Relaxed surfaces of Co5Ga3 (Cmmm)

Miller indices refer to the conventional cell with roughly a = 5.7 Å, b = 8.1 Å, c = 4.0 Å. A slab's termination, or an adsorbate's site, needn't be the most stable one. Unless it was free, the lattice is the bulk crystal's, which may come from another functional.

A (010) slab (15 Co and 9 Ga atoms, net moment 20.2 μB), relaxed in r2SCAN with the first 8 atoms held:
24
Lattice="4.0279 0 0 0 5.6949 0 0 0 24.1351" pbc="T T F"
Ga 2.014 2.847 11.047
Ga 2.014 0 11.093
Co 0 1.424 11.07
Co 0 4.271 11.07
Co 0 0 13.088
Co 2.014 1.395 13.088
Ga 0 2.847 13.088
Co 2.014 4.3 13.088
Ga 2.014 0 6.912
Ga 2.014 2.847 6.96
Co 0 1.436 7.097
Co 0 4.259 7.097
Co 2.014 1.456 9.043
Co 0 2.847 9.044
Co 2.014 4.239 9.043
Ga 0 0 9.06
Ga 2.014 0 15.099
Co 0 1.403 15.101
Ga 2.014 2.847 15.142
Co 0 4.292 15.101
Co 0 2.847 16.971
Co 2.014 1.458 17.163
Co 2.014 4.237 17.163
Ga 0 0 17.304

A (001) slab (15 Co and 9 Ga atoms, net moment 20.9 μB), relaxed in r2SCAN with the first 8 atoms held:
24
Lattice="4.9401 0 0 -1.6576 4.6537 0 0 0 24.0897" pbc="T T F"
Co 0.804 1.14 11.038
Ga 3.309 1.15 11.038
Ga -0.027 3.503 11.038
Co 2.479 3.514 11.038
Co 0 0 13.052
Co 2.47 0 13.052
Co -0.829 2.327 13.052
Ga 1.641 2.327 13.052
Ga 3.299 1.158 6.945
Ga -0.016 3.496 6.945
Co 0.819 1.161 7.055
Co 2.464 3.493 7.055
Co 0 0 8.983
Co 2.47 0 9.031
Co -0.829 2.327 9.031
Ga 1.641 2.327 9.045
Ga 3.312 1.148 15.048
Ga -0.03 3.505 15.048
Co 0.821 1.164 15.101
Co 2.461 3.49 15.101
Co 0 0 17.005
Co 2.47 0 17.075
Co -0.829 2.327 17.075
Ga 1.641 2.327 17.302

A (221) slab (30 Co and 18 Ga atoms, net moment 41 μB), relaxed in r2SCAN:
48
Lattice="4.9401 0 0 1.6576 9.3034 0 0 0 24.135" pbc="T T F"
Ga 0.101 0.084 6.831
Ga 3.219 4.61 6.913
Ga 4.929 6.946 6.922
Co 2.549 0.014 7.005
Co 2.438 6.973 7.047
Co 4.165 2.347 7.062
Co 5.725 4.619 7.083
Co 1.653 2.27 7.199
Co 2.464 3.53 9.044
Co 1.653 5.828 9.018
Co 4.114 5.79 9.021
Ga 3.279 8.107 9.032
Co 5.786 8.138 9.028
Co 0.865 1.144 9.067
Ga 3.343 1.177 9.057
Ga 4.96 3.496 9.066
Co 2.459 6.982 11.037
Ga 4.968 6.984 11.026
Co 4.12 9.302 11.038
Ga 1.638 2.33 11.093
Co 4.144 2.321 11.084
Co 0.842 4.664 11.062
Ga 3.306 4.66 11.078
Co 6.591 9.288 11.051
Ga 3.303 1.158 13.042
Co 0.796 1.167 13.051
Co 2.477 3.489 13.097
Co 4.947 3.503 13.084
Ga 1.63 5.807 13.109
Co 4.139 5.809 13.097
Ga 3.291 8.131 13.057
Co 5.755 8.127 13.073
Ga 1.597 2.311 15.078
Co 4.075 2.344 15.068
Ga 3.318 4.684 15.103
Co 5.752 4.653 15.107
Co 2.484 7.001 15.114
Co 4.945 6.963 15.117
Co 4.134 9.261 15.091
Ga 6.577 9.295 15.069
Co 3.287 1.218 16.936
Co 0.775 1.141 17.073
Co 2.392 3.474 17.13
Co 4.16 5.818 17.088
Co 5.813 8.172 17.052
Ga 1.669 5.845 17.213
Ga 3.378 8.181 17.222
Ga 4.839 3.403 17.304

A (110) slab (30 Co and 18 Ga atoms, net moment 41 μB), relaxed in r2SCAN:
48
Lattice="4.9401 0 0 0 8.0558 0 0 0 27.9811" pbc="T T F"
Ga 1.767 0 7.049
Co 4.264 0 7.292
Ga 3.254 2.15 8.073
Ga 3.254 5.906 8.073
Co 0.748 1.987 8.246
Co 0.748 6.068 8.246
Co 2.298 4.028 9.239
Co 4.817 4.028 9.254
Co 2.593 0 9.384
Co 0.104 0 9.484
Ga 1.637 1.995 10.492
Co 4.118 2.016 10.478
Co 4.118 6.04 10.478
Ga 1.637 6.06 10.492
Co 0.766 4.028 11.565
Ga 3.237 4.028 11.605
Ga 3.347 0 11.716
Co 0.885 0 11.751
Ga 0.025 2.031 12.84
Co 2.459 2.018 12.849
Ga 0.025 6.025 12.84
Co 2.459 6.038 12.849
Co 1.613 4.028 13.935
Co 4.079 4.028 13.945
Co 1.702 0 14.046
Co 4.176 0 14.037
Co 0.856 2.01 15.132
Ga 3.29 1.997 15.141
Co 0.856 6.046 15.132
Ga 3.29 6.058 15.141
Co 2.43 4.028 16.23
Ga 4.908 4.028 16.265
Ga 0.078 0 16.376
Co 2.55 0 16.416
Ga 1.679 2.033 17.489
Co 4.138 2.012 17.504
Ga 1.679 6.023 17.489
Co 4.138 6.044 17.504
Co 3.211 4.028 18.497
Co 0.722 4.028 18.598
Co 1.018 0 18.743
Co 3.438 0 18.727
Co 2.568 2.041 19.735
Co 2.568 6.015 19.735
Ga 0.061 1.878 19.908
Ga 0.061 6.178 19.908
Co 3.991 4.028 20.689
Ga 1.548 4.028 20.933
